Relaxed structures from a DFT study of NEt3 adsorbed on hydroxylated anatase TiO2(001), with 4.7 terminal OH per nm²

They can include metastable forms and reference structures, such as a clean host or a free molecule. Learned potentials proposed many of the starting structures, and made any amorphous part.

A slab (C6H27NO78Ti36), relaxed in r2SCAN+rVV10 with the first 63 atoms held:
148
Lattice="11.3252 0 0 0 11.3252 0 0 0 33" pbc="T T F"
H 8.209 0.358 5
H 1.219 0.565 5.51
H 5.074 3.08 5.616
O 7.602 0.597 5.709
H 11.316 2.146 5.725
O 0.296 0.587 5.818
O 3.492 0.589 5.821
H 3.692 1.567 5.768
H 7.426 2.144 5.76
O 11.254 3.138 5.788
O 4.137 3.077 5.883
O 7.269 3.125 5.881
O 0.017 5.879 6.621
O 3.733 5.895 6.627
O 7.56 5.909 6.598
O 11.28 9.149 6.622
O 3.805 9.166 6.598
O 7.571 9.197 6.658
Ti 11.31 4.165 7.205
Ti 3.755 10.856 7.22
Ti 7.536 10.867 7.233
Ti 3.772 4.221 7.28
Ti 7.527 4.213 7.252
Ti 11.322 10.812 7.269
Ti -0.001 7.499 7.414
Ti 3.772 7.538 7.405
Ti 7.549 7.511 7.417
O 9.453 11.131 7.65
O 5.666 11.151 7.643
O 1.909 3.917 7.657
O 9.411 4.004 7.693
O 5.644 4.198 7.778
O 5.663 7.532 7.775
O 9.434 7.519 7.785
O 1.884 7.566 7.78
O 1.871 10.9 7.752
O 3.765 3.738 9.233
O 7.541 3.722 9.218
O 11.323 3.737 9.187
O 7.551 11.246 9.197
O 11.315 11.25 9.237
O 3.781 11.277 9.204
O 3.774 7.502 9.328
O 7.546 7.479 9.333
O 11.324 7.494 9.337
Ti 1.874 3.714 9.639
Ti 9.431 3.734 9.633
Ti 5.655 11.305 9.639
Ti 9.438 11.298 9.65
Ti 5.659 3.75 9.663
Ti 1.887 7.501 9.727
Ti 5.658 7.518 9.728
Ti 9.437 7.51 9.728
Ti 1.89 11.271 9.658
O 1.877 1.839 10.058
O 5.665 1.846 10.059
O 9.434 1.844 10.06
O 1.883 5.615 10.093
O 5.657 5.631 10.125
O 9.435 5.617 10.103
O 1.894 9.389 10.119
O 5.66 9.404 10.093
O 9.427 9.398 10.096
O 5.627 11.286 11.62
O 9.46 11.293 11.637
O 1.913 3.719 11.658
O 5.665 3.723 11.688
O 9.375 3.721 11.657
O 1.857 7.514 11.679
O 5.653 7.521 11.696
O 9.471 7.505 11.7
O 1.872 11.294 11.661
Ti 5.662 9.411 12.031
Ti 5.639 1.84 12.078
Ti 1.883 1.862 12.094
Ti 9.411 1.862 12.072
Ti 1.888 5.606 12.084
Ti 5.669 5.595 12.114
Ti 9.427 5.586 12.114
Ti 1.839 9.412 12.055
Ti 9.493 9.41 12.052
O 3.752 9.402 12.44
O 7.564 9.401 12.412
O 3.753 1.814 12.532
O 7.531 1.76 12.466
O 11.308 1.861 12.499
O 11.322 5.529 12.496
O 3.787 5.638 12.508
O 0.01 9.416 12.495
O 7.536 5.658 12.551
O 5.667 1.63 14.015
O 1.902 5.946 13.978
O 5.67 9.443 13.973
O 9.45 9.439 14.007
O 1.865 1.806 14.103
O 9.381 1.821 14.051
O 5.636 5.722 14.115
O 9.441 5.665 14.07
O 1.866 9.431 14.062
Ti 3.782 9.423 14.325
Ti 7.57 9.389 14.305
Ti 7.539 1.42 14.448
Ti 3.784 1.464 14.523
Ti 11.308 1.567 14.459
Ti 0.005 5.954 14.461
Ti 7.556 6.01 14.549
Ti 3.78 6.067 14.471
Ti 0.018 9.42 14.518
O 11.214 7.648 14.923
O 11.213 11.229 14.94
O 7.554 7.734 15.066
O 3.828 7.755 15.076
O 3.787 11.085 15.092
O 7.552 11.08 15.053
O 3.403 4.989 15.925
O 3.958 2.465 15.978
O 7.379 2.472 15.977
O 11.087 2.557 16.034
H 3.809 3.451 16.039
O 0.341 5.052 15.982
O 7.588 5.061 16.037
H 0.159 4.077 16.099
H 7.578 4.069 16.084
H 2.447 4.976 16.131
H 6.5 2.402 16.381
H 10.195 2.556 16.404
H 1.905 0.177 16.462
H 9.062 9.902 16.516
H 1.423 7.636 16.664
H 2.344 9.121 16.788
H 10.379 7.661 17.029
N 0.288 9.349 17.021
C 1.528 8.556 17.238
H 10.854 11.262 17.35
C 1.65 0.106 17.515
C 9.141 9.376 17.468
C 10.445 8.605 17.568
H 8.301 8.686 17.551
C 0.362 10.665 17.716
H 1.523 1.121 17.893
H 2.498 10.984 18.034
H 9.042 10.128 18.252
H 10.637 8.37 18.62
H 2.876 7.737 18.669
C 1.895 8.215 18.677
H 0.189 10.497 18.789
H 1.197 7.51 19.128
H 1.96 9.096 19.316

A slab (C6H27NO78Ti36), relaxed in r2SCAN+rVV10 with the first 63 atoms held:
148
Lattice="11.3252 0 0 0 11.3252 0 0 0 33" pbc="T T F"
H 8.209 0.358 5
H 1.219 0.565 5.51
H 5.074 3.08 5.616
O 7.602 0.597 5.709
H 11.316 2.146 5.725
O 0.296 0.587 5.818
O 3.492 0.589 5.821
H 3.692 1.567 5.768
H 7.426 2.144 5.76
O 11.254 3.138 5.788
O 4.137 3.077 5.883
O 7.269 3.125 5.881
O 0.017 5.879 6.621
O 3.733 5.895 6.627
O 7.56 5.909 6.598
O 11.28 9.149 6.622
O 3.805 9.166 6.598
O 7.571 9.197 6.658
Ti 11.31 4.165 7.205
Ti 3.755 10.856 7.22
Ti 7.536 10.867 7.233
Ti 3.772 4.221 7.28
Ti 7.527 4.213 7.252
Ti 11.322 10.812 7.269
Ti -0.001 7.499 7.414
Ti 3.772 7.538 7.405
Ti 7.549 7.511 7.417
O 9.453 11.131 7.65
O 5.666 11.151 7.643
O 1.909 3.917 7.657
O 9.411 4.004 7.693
O 5.644 4.198 7.778
O 5.663 7.532 7.775
O 9.434 7.519 7.785
O 1.884 7.566 7.78
O 1.871 10.9 7.752
O 3.765 3.738 9.233
O 7.541 3.722 9.218
O 11.323 3.737 9.187
O 7.551 11.246 9.197
O 11.315 11.25 9.237
O 3.781 11.277 9.204
O 3.774 7.502 9.328
O 7.546 7.479 9.333
O 11.324 7.494 9.337
Ti 1.874 3.714 9.639
Ti 9.431 3.734 9.633
Ti 5.655 11.305 9.639
Ti 9.438 11.298 9.65
Ti 5.659 3.75 9.663
Ti 1.887 7.501 9.727
Ti 5.658 7.518 9.728
Ti 9.437 7.51 9.728
Ti 1.89 11.271 9.658
O 1.877 1.839 10.058
O 5.665 1.846 10.059
O 9.434 1.844 10.06
O 1.883 5.615 10.093
O 5.657 5.631 10.125
O 9.435 5.617 10.103
O 1.894 9.389 10.119
O 5.66 9.404 10.093
O 9.427 9.398 10.096
O 5.666 11.288 11.623
O 9.404 11.293 11.644
O 1.87 3.719 11.667
O 5.625 3.723 11.679
O 9.488 3.724 11.656
O 1.896 7.517 11.677
O 5.681 7.517 11.703
O 9.403 7.505 11.694
O 1.893 11.289 11.653
Ti 1.876 9.412 12.04
Ti 5.702 9.411 12.048
Ti 5.642 1.841 12.075
Ti 1.885 1.858 12.09
Ti 9.44 1.87 12.075
Ti 1.887 5.609 12.086
Ti 5.674 5.59 12.115
Ti 9.451 5.594 12.113
Ti 9.37 9.411 12.053
O 3.785 9.416 12.439
O 11.3 9.393 12.42
O 0 1.758 12.515
O 3.748 1.813 12.522
O 7.553 1.871 12.455
O 7.551 5.547 12.543
O 0.012 5.637 12.508
O 3.784 5.637 12.508
O 7.53 9.401 12.489
O 5.662 1.608 13.989
O 1.904 5.935 13.992
O 1.869 9.444 13.989
O 5.674 9.447 14.049
O 9.412 9.395 14.008
O 1.869 1.799 14.105
O 9.435 1.875 14.07
O 5.635 5.719 14.112
O 9.482 5.712 14.064
Ti 3.758 9.439 14.323
Ti 11.291 9.41 14.311
Ti 7.565 1.531 14.415
Ti 0.011 1.477 14.488
Ti 3.78 1.466 14.518
Ti 7.583 5.915 14.523
Ti 0.025 6.053 14.504
Ti 3.778 6.072 14.463
Ti 7.517 9.38 14.517
O 7.678 11.192 14.889
O 7.62 7.622 14.974
O 11.275 11.123 15.034
O 0.001 7.761 15.08
O 3.765 7.766 15.058
O 3.725 11.098 15.104
O 0.279 5.046 15.949
O 3.452 4.988 15.929
O 4.026 2.473 15.968
O 7.234 2.461 16.003
O 11.233 2.5 16.047
H 3.86 3.458 16.027
H 0.159 4.058 16.032
O 7.629 5.006 16.042
H 7.552 4.02 16.136
H 6.293 2.471 16.25
H 2.513 4.992 16.186
H 5.591 7.375 16.495
H 9.786 8.899 16.514
H 10.42 2.422 16.559
H 6.137 11.23 16.626
H 5.196 9.766 16.791
N 7.249 9.511 17.018
H 8.51 11.172 16.994
C 6.024 10.327 17.224
H 7.969 7.581 17.369
C 5.849 7.46 17.547
C 9.72 9.441 17.458
H 10.575 10.112 17.533
C 8.431 10.239 17.551
C 7.153 8.203 17.731
H 5.963 6.45 17.939
H 5.011 7.933 18.062
H 9.805 8.697 18.25
H 8.247 10.495 18.601
H 4.695 11.202 18.639
C 5.668 10.707 18.656
H 7.333 8.383 18.8
H 6.379 0.083 19.092
H 5.589 9.84 19.313

A slab (C6H27NO78Ti36), relaxed in r2SCAN+rVV10 with the first 63 atoms held:
148
Lattice="11.3252 0 0 0 11.3252 0 0 0 33" pbc="T T F"
H 8.209 0.358 5
H 1.219 0.565 5.51
H 5.074 3.08 5.616
O 7.602 0.597 5.709
H 11.316 2.146 5.725
O 0.296 0.587 5.818
O 3.492 0.589 5.821
H 3.692 1.567 5.768
H 7.426 2.144 5.76
O 11.254 3.138 5.788
O 4.137 3.077 5.883
O 7.269 3.125 5.881
O 0.017 5.879 6.621
O 3.733 5.895 6.627
O 7.56 5.909 6.598
O 11.28 9.149 6.622
O 3.805 9.166 6.598
O 7.571 9.197 6.658
Ti 11.31 4.165 7.205
Ti 3.755 10.856 7.22
Ti 7.536 10.867 7.233
Ti 3.772 4.221 7.28
Ti 7.527 4.213 7.252
Ti 11.322 10.812 7.269
Ti -0.001 7.499 7.414
Ti 3.772 7.538 7.405
Ti 7.549 7.511 7.417
O 9.453 11.131 7.65
O 5.666 11.151 7.643
O 1.909 3.917 7.657
O 9.411 4.004 7.693
O 5.644 4.198 7.778
O 5.663 7.532 7.775
O 9.434 7.519 7.785
O 1.884 7.566 7.78
O 1.871 10.9 7.752
O 3.765 3.738 9.233
O 7.541 3.722 9.218
O 11.323 3.737 9.187
O 7.551 11.246 9.197
O 11.315 11.25 9.237
O 3.781 11.277 9.204
O 3.774 7.502 9.328
O 7.546 7.479 9.333
O 11.324 7.494 9.337
Ti 1.874 3.714 9.639
Ti 9.431 3.734 9.633
Ti 5.655 11.305 9.639
Ti 9.438 11.298 9.65
Ti 5.659 3.75 9.663
Ti 1.887 7.501 9.727
Ti 5.658 7.518 9.728
Ti 9.437 7.51 9.728
Ti 1.89 11.271 9.658
O 1.877 1.839 10.058
O 5.665 1.846 10.059
O 9.434 1.844 10.06
O 1.883 5.615 10.093
O 5.657 5.631 10.125
O 9.435 5.617 10.103
O 1.894 9.389 10.119
O 5.66 9.404 10.093
O 9.427 9.398 10.096
O 5.625 11.286 11.616
O 9.471 11.29 11.638
O 1.905 3.721 11.661
O 5.665 3.721 11.688
O 9.383 3.722 11.66
O 1.869 7.515 11.671
O 5.655 7.52 11.698
O 9.471 7.505 11.697
O 1.872 11.293 11.665
Ti 5.669 9.412 12.032
Ti 5.637 1.836 12.077
Ti 1.883 1.867 12.096
Ti 9.408 1.86 12.071
Ti 1.886 5.614 12.085
Ti 5.673 5.592 12.113
Ti 9.428 5.589 12.112
Ti 1.855 9.414 12.055
Ti 9.497 9.409 12.056
O 3.76 9.4 12.444
O 7.57 9.403 12.411
O 3.752 1.816 12.535
O 7.528 1.758 12.462
O 11.308 1.857 12.499
O -0.001 5.542 12.505
O 3.784 5.626 12.509
O 7.538 5.651 12.549
O 0.022 9.392 12.509
O 5.667 1.598 14.012
O 9.377 1.805 14.04
O 1.9 6.025 13.972
O 9.455 9.424 14.001
O 5.678 9.468 13.971
O 1.862 1.811 14.108
O 5.638 5.732 14.107
O 9.442 5.713 14.066
O 1.882 9.402 14.064
Ti 3.797 9.422 14.337
Ti 7.582 9.391 14.31
Ti 7.539 1.406 14.446
Ti 3.782 1.455 14.528
Ti 11.305 1.555 14.453
Ti 0.001 5.992 14.464
Ti 7.554 6.022 14.547
Ti 3.782 6.078 14.458
Ti 0.044 9.405 14.512
O 11.215 11.212 14.922
O 11.2 7.674 15.032
O 7.538 7.742 15.076
O 3.862 7.761 15.087
O 3.769 11.081 15.11
O 7.574 11.073 15.074
O 0.335 4.99 15.905
O 3.403 4.953 15.872
O 3.982 2.453 15.98
O 7.383 2.473 15.964
O 11.018 2.544 16.021
H 3.831 3.441 16.021
H 0.106 4.021 16.029
O 7.592 5.059 16.024
H 7.576 4.067 16.066
H 2.449 4.934 16.084
H 10.11 2.561 16.347
H 6.509 2.397 16.378
H 1.878 0.403 16.482
H 1.733 7.129 16.462
H 9.191 9.729 16.515
H 2.517 9.448 17.085
N 0.429 9.506 17.175
H 10.792 0.039 17.288
H 10.675 7.721 17.285
C 1.559 0.425 17.521
C 1.89 7.439 17.489
C 9.276 9.329 17.527
C 1.725 8.935 17.634
H 8.502 8.573 17.657
C 10.643 8.705 17.745
C 0.335 10.883 17.735
H 1.314 1.456 17.773
H 2.912 7.176 17.763
H 2.407 0.121 18.134
H 1.212 6.875 18.127
H 9.072 10.151 18.212
H 1.854 9.205 18.694
H 10.822 8.574 18.825
H 0.14 10.79 18.815

A slab (C6H27NO78Ti36), relaxed in r2SCAN+rVV10 with the first 63 atoms held:
148
Lattice="11.3252 0 0 0 11.3252 0 0 0 33" pbc="T T F"
H 8.209 0.358 5
H 1.219 0.565 5.51
H 5.074 3.08 5.616
O 7.602 0.597 5.709
H 11.316 2.146 5.725
O 0.296 0.587 5.818
O 3.492 0.589 5.821
H 3.692 1.567 5.768
H 7.426 2.144 5.76
O 11.254 3.138 5.788
O 4.137 3.077 5.883
O 7.269 3.125 5.881
O 0.017 5.879 6.621
O 3.733 5.895 6.627
O 7.56 5.909 6.598
O 11.28 9.149 6.622
O 3.805 9.166 6.598
O 7.571 9.197 6.658
Ti 11.31 4.165 7.205
Ti 3.755 10.856 7.22
Ti 7.536 10.867 7.233
Ti 3.772 4.221 7.28
Ti 7.527 4.213 7.252
Ti 11.322 10.812 7.269
Ti -0.001 7.499 7.414
Ti 3.772 7.538 7.405
Ti 7.549 7.511 7.417
O 9.453 11.131 7.65
O 5.666 11.151 7.643
O 1.909 3.917 7.657
O 9.411 4.004 7.693
O 5.644 4.198 7.778
O 5.663 7.532 7.775
O 9.434 7.519 7.785
O 1.884 7.566 7.78
O 1.871 10.9 7.752
O 3.765 3.738 9.233
O 7.541 3.722 9.218
O 11.323 3.737 9.187
O 7.551 11.246 9.197
O 11.315 11.25 9.237
O 3.781 11.277 9.204
O 3.774 7.502 9.328
O 7.546 7.479 9.333
O 11.324 7.494 9.337
Ti 1.874 3.714 9.639
Ti 9.431 3.734 9.633
Ti 5.655 11.305 9.639
Ti 9.438 11.298 9.65
Ti 5.659 3.75 9.663
Ti 1.887 7.501 9.727
Ti 5.658 7.518 9.728
Ti 9.437 7.51 9.728
Ti 1.89 11.271 9.658
O 1.877 1.839 10.058
O 5.665 1.846 10.059
O 9.434 1.844 10.06
O 1.883 5.615 10.093
O 5.657 5.631 10.125
O 9.435 5.617 10.103
O 1.894 9.389 10.119
O 5.66 9.404 10.093
O 9.427 9.398 10.096
O 5.647 11.284 11.609
O 9.448 11.292 11.641
O 1.91 3.721 11.655
O 5.669 3.721 11.69
O 9.398 3.723 11.669
O 1.849 7.512 11.679
O 5.663 7.522 11.698
O 9.448 7.509 11.693
O 1.859 11.294 11.661
Ti 5.639 9.41 12.032
Ti 9.454 9.412 12.043
Ti 5.653 1.831 12.073
Ti 1.897 1.864 12.087
Ti 9.428 1.865 12.086
Ti 1.891 5.605 12.083
Ti 5.671 5.59 12.114
Ti 9.435 5.596 12.121
Ti 1.829 9.412 12.062
O 3.744 9.411 12.431
O 7.548 9.408 12.427
O 3.768 1.814 12.513
O 7.55 1.79 12.491
O 11.32 1.852 12.507
O 0 5.544 12.509
O 3.792 5.645 12.501
O 11.298 9.401 12.498
O 7.542 5.636 12.563
O 5.669 1.51 13.983
O 1.916 5.917 13.978
O 1.855 9.424 14.019
O 9.429 9.41 14.03
O 5.641 9.472 13.976
O 1.896 1.835 14.083
O 9.411 1.756 14.084
O 5.635 5.735 14.113
O 9.453 5.793 14.072
Ti 3.737 9.436 14.334
Ti 7.52 9.395 14.325
Ti 7.544 1.401 14.458
Ti 0.029 1.532 14.464
Ti 3.791 1.454 14.512
Ti 0.029 5.984 14.477
Ti 7.552 6.028 14.547
Ti 3.782 6.077 14.471
Ti 11.272 9.398 14.481
O 0.055 7.675 15.012
O 0.037 11.197 14.971
O 3.803 7.764 15.075
O 7.499 7.752 15.095
O 3.727 11.091 15.117
O 7.563 11.06 15.098
O 4.072 2.492 15.932
O 7.221 2.49 15.918
O 0.312 5.014 15.947
O 3.433 4.985 15.925
H 3.87 3.471 16.001
O 7.603 5.044 16.006
O 11.268 2.512 16.052
H 0.166 4.028 16.061
H 7.543 4.053 16.056
H 6.279 2.494 16.171
H 2.485 4.967 16.152
H 9.577 0.458 16.5
H 9.397 7.238 16.55
H 2.11 9.105 16.553
H 10.567 2.288 16.674
N 10.882 9.415 17.241
H 8.795 9.503 17.189
H 0.686 11.171 17.271
H 0.496 7.546 17.356
C 9.453 0.181 17.544
C 9.728 7.188 17.584
C 2.042 9.534 17.555
C 9.607 10.009 17.713
H 2.838 10.271 17.662
H 8.444 0.467 17.841
H 9.97 6.148 17.799
C 10.962 8.04 17.803
C 0.695 10.201 17.767
H 10.158 0.736 18.166
H 8.89 7.476 18.219
H 2.226 8.725 18.261
H 9.492 9.765 18.782
H 0.54 10.378 18.845
H 11.159 8.13 18.885

A slab (C6H27NO78Ti36), relaxed in r2SCAN+rVV10 with the first 63 atoms held:
148
Lattice="11.3252 0 0 0 11.3252 0 0 0 33" pbc="T T F"
H 8.209 0.358 5
H 1.219 0.565 5.51
H 5.074 3.08 5.616
O 7.602 0.597 5.709
H 11.316 2.146 5.725
O 0.296 0.587 5.818
O 3.492 0.589 5.821
H 3.692 1.567 5.768
H 7.426 2.144 5.76
O 11.254 3.138 5.788
O 4.137 3.077 5.883
O 7.269 3.125 5.881
O 0.017 5.879 6.621
O 3.733 5.895 6.627
O 7.56 5.909 6.598
O 11.28 9.149 6.622
O 3.805 9.166 6.598
O 7.571 9.197 6.658
Ti 11.31 4.165 7.205
Ti 3.755 10.856 7.22
Ti 7.536 10.867 7.233
Ti 3.772 4.221 7.28
Ti 7.527 4.213 7.252
Ti 11.322 10.812 7.269
Ti -0.001 7.499 7.414
Ti 3.772 7.538 7.405
Ti 7.549 7.511 7.417
O 9.453 11.131 7.65
O 5.666 11.151 7.643
O 1.909 3.917 7.657
O 9.411 4.004 7.693
O 5.644 4.198 7.778
O 5.663 7.532 7.775
O 9.434 7.519 7.785
O 1.884 7.566 7.78
O 1.871 10.9 7.752
O 3.765 3.738 9.233
O 7.541 3.722 9.218
O 11.323 3.737 9.187
O 7.551 11.246 9.197
O 11.315 11.25 9.237
O 3.781 11.277 9.204
O 3.774 7.502 9.328
O 7.546 7.479 9.333
O 11.324 7.494 9.337
Ti 1.874 3.714 9.639
Ti 9.431 3.734 9.633
Ti 5.655 11.305 9.639
Ti 9.438 11.298 9.65
Ti 5.659 3.75 9.663
Ti 1.887 7.501 9.727
Ti 5.658 7.518 9.728
Ti 9.437 7.51 9.728
Ti 1.89 11.271 9.658
O 1.877 1.839 10.058
O 5.665 1.846 10.059
O 9.434 1.844 10.06
O 1.883 5.615 10.093
O 5.657 5.631 10.125
O 9.435 5.617 10.103
O 1.894 9.389 10.119
O 5.66 9.404 10.093
O 9.427 9.398 10.096
O 5.647 11.286 11.605
O 9.437 11.295 11.633
O 1.881 3.726 11.675
O 5.666 3.728 11.692
O 9.414 3.728 11.681
O 1.869 7.512 11.672
O 5.656 7.516 11.697
O 9.441 7.509 11.689
O 1.882 11.293 11.651
Ti 1.874 9.413 12.042
Ti 5.653 9.41 12.028
Ti 9.441 9.413 12.031
Ti 5.651 1.832 12.074
Ti 1.875 1.854 12.11
Ti 9.441 1.858 12.097
Ti 1.871 5.608 12.094
Ti 5.663 5.591 12.122
Ti 9.435 5.596 12.126
O 3.766 9.42 12.434
O 7.546 9.413 12.419
O 11.32 9.428 12.442
O 7.541 1.825 12.506
O 3.773 1.855 12.53
O 11.313 1.861 12.539
O 3.774 5.63 12.53
O 11.318 5.599 12.547
O 7.538 5.634 12.579
O 5.667 1.403 13.976
O 1.889 6.023 13.995
O 1.881 9.379 13.998
O 5.658 9.423 13.977
O 9.43 9.391 13.981
O 1.904 1.592 14.06
O 9.39 1.583 14.066
O 5.627 5.759 14.123
O 9.449 5.845 14.081
Ti 7.544 9.366 14.335
Ti 3.768 9.399 14.353
Ti 11.319 9.404 14.377
Ti 7.535 1.335 14.452
Ti 3.785 1.372 14.496
Ti 11.323 1.404 14.537
Ti 0.008 6.084 14.525
Ti 3.766 6.078 14.48
Ti 7.553 6.033 14.556
O 3.812 7.75 15.134
O 7.526 7.741 15.143
O 7.568 11.003 15.147
O 11.298 7.77 15.186
O 3.749 11.019 15.175
O 11.315 11.013 15.211
O 7.216 2.443 15.912
O 4.046 2.455 15.894
O 11.279 2.483 15.869
H 3.825 3.432 15.936
H 0.123 3.975 15.879
O 3.381 4.934 15.893
O 0.253 4.985 15.909
H 7.538 4.017 16.005
O 7.6 5.008 15.996
H 6.262 2.466 16.114
H 2.422 4.918 16.076
H 9.334 0.036 16.882
H 10.862 2.123 17.268
H 1.98 1.954 17.524
H 9.758 4.385 17.59
H 9.666 10.004 17.94
C 9.486 11.08 17.924
H 0.272 0.08 18.027
H 8.648 2.131 18.029
N 10.699 1.932 18.322
C 10.696 0.447 18.515
H 8.569 11.275 18.478
C 1.873 1.99 18.609
C 9.381 4.067 18.563
H 8.35 4.413 18.627
C 9.392 2.559 18.7
H 0.502 3.629 18.723
H 2.038 0.992 19.013
C 0.535 2.579 19.009
H 2.665 2.635 18.989
H 9.953 4.567 19.344
H 10.782 0.265 19.591
H 9.166 2.239 19.722
H 0.356 2.507 20.086

A slab (C6H27NO78Ti36), relaxed in r2SCAN+rVV10 with the first 63 atoms held:
148
Lattice="11.3252 0 0 0 11.3252 0 0 0 33" pbc="T T F"
H 8.209 0.358 5
H 1.219 0.565 5.51
H 5.074 3.08 5.616
O 7.602 0.597 5.709
H 11.316 2.146 5.725
O 0.296 0.587 5.818
O 3.492 0.589 5.821
H 3.692 1.567 5.768
H 7.426 2.144 5.76
O 11.254 3.138 5.788
O 4.137 3.077 5.883
O 7.269 3.125 5.881
O 0.017 5.879 6.621
O 3.733 5.895 6.627
O 7.56 5.909 6.598
O 11.28 9.149 6.622
O 3.805 9.166 6.598
O 7.571 9.197 6.658
Ti 11.31 4.165 7.205
Ti 3.755 10.856 7.22
Ti 7.536 10.867 7.233
Ti 3.772 4.221 7.28
Ti 7.527 4.213 7.252
Ti 11.322 10.812 7.269
Ti -0.001 7.499 7.414
Ti 3.772 7.538 7.405
Ti 7.549 7.511 7.417
O 9.453 11.131 7.65
O 5.666 11.151 7.643
O 1.909 3.917 7.657
O 9.411 4.004 7.693
O 5.644 4.198 7.778
O 5.663 7.532 7.775
O 9.434 7.519 7.785
O 1.884 7.566 7.78
O 1.871 10.9 7.752
O 3.765 3.738 9.233
O 7.541 3.722 9.218
O 11.323 3.737 9.187
O 7.551 11.246 9.197
O 11.315 11.25 9.237
O 3.781 11.277 9.204
O 3.774 7.502 9.328
O 7.546 7.479 9.333
O 11.324 7.494 9.337
Ti 1.874 3.714 9.639
Ti 9.431 3.734 9.633
Ti 5.655 11.305 9.639
Ti 9.438 11.298 9.65
Ti 5.659 3.75 9.663
Ti 1.887 7.501 9.727
Ti 5.658 7.518 9.728
Ti 9.437 7.51 9.728
Ti 1.89 11.271 9.658
O 1.877 1.839 10.058
O 5.665 1.846 10.059
O 9.434 1.844 10.06
O 1.883 5.615 10.093
O 5.657 5.631 10.125
O 9.435 5.617 10.103
O 1.894 9.389 10.119
O 5.66 9.404 10.093
O 9.427 9.398 10.096
O 5.637 11.283 11.599
O 9.441 11.296 11.634
O 1.879 3.726 11.674
O 5.667 3.726 11.692
O 9.413 3.728 11.681
O 1.873 7.513 11.669
O 5.661 7.516 11.699
O 9.437 7.509 11.689
O 1.882 11.295 11.654
Ti 1.875 9.413 12.043
Ti 5.653 9.409 12.03
Ti 9.442 9.414 12.033
Ti 5.642 1.829 12.068
Ti 1.869 1.856 12.113
Ti 9.442 1.86 12.098
Ti 1.876 5.61 12.092
Ti 5.668 5.589 12.123
Ti 9.435 5.597 12.126
O 3.767 9.416 12.438
O 7.545 9.424 12.422
O 11.321 9.423 12.442
O 7.536 1.819 12.498
O 3.766 1.861 12.531
O 11.31 1.863 12.545
O 3.779 5.626 12.53
O 11.32 5.6 12.543
O 7.541 5.63 12.584
O 5.659 1.357 13.956
O 1.895 6.05 13.985
O 1.881 9.384 13.999
O 5.66 9.434 13.98
O 9.43 9.39 13.98
O 1.9 1.607 14.071
O 9.382 1.599 14.069
O 5.633 5.757 14.128
O 9.453 5.854 14.079
Ti 7.545 9.373 14.339
Ti 7.523 1.33 14.433
Ti 3.768 9.402 14.357
Ti 11.32 9.407 14.379
Ti 3.78 1.372 14.496
Ti 0.014 6.09 14.514
Ti 3.768 6.081 14.479
Ti 11.315 1.417 14.55
Ti 7.559 6.036 14.562
O 7.527 7.744 15.144
O 3.819 7.753 15.137
O 11.299 7.776 15.187
O 3.739 11.021 15.181
O 7.582 11.007 15.161
O 11.304 11.02 15.211
O 4.101 2.468 15.874
O 7.151 2.467 15.859
O 11.261 2.487 15.89
H 3.842 3.436 15.927
H 0.14 3.961 15.867
O 3.372 4.928 15.875
O 0.28 4.975 15.875
H 6.187 2.498 16.025
H 7.509 4.027 15.981
O 7.622 5.014 16.01
H 2.414 4.905 16.061
H 8.54 0.907 17.221
H 10.509 2.22 17.212
H 10.053 0.022 17.266
H 1.234 0.896 17.541
H 10.258 4.619 17.745
C 9.374 0.63 17.863
H 8.325 2.965 17.921
N 10.097 1.913 18.159
C 0.929 0.698 18.569
C 9.152 2.977 18.63
H 0.519 11.015 18.619
C 9.773 4.357 18.687
H 8.344 10.326 18.745
H 8.973 5.081 18.845
C 11.28 1.75 19.059
H 0.443 2.723 19.085
C 8.882 11.211 19.085
H 1.82 0.728 19.196
H 10.49 4.465 19.501
H 8.775 2.667 19.607
H 8.188 0.478 19.683
H 9.698 10.873 19.726
H 10.905 1.531 20.061
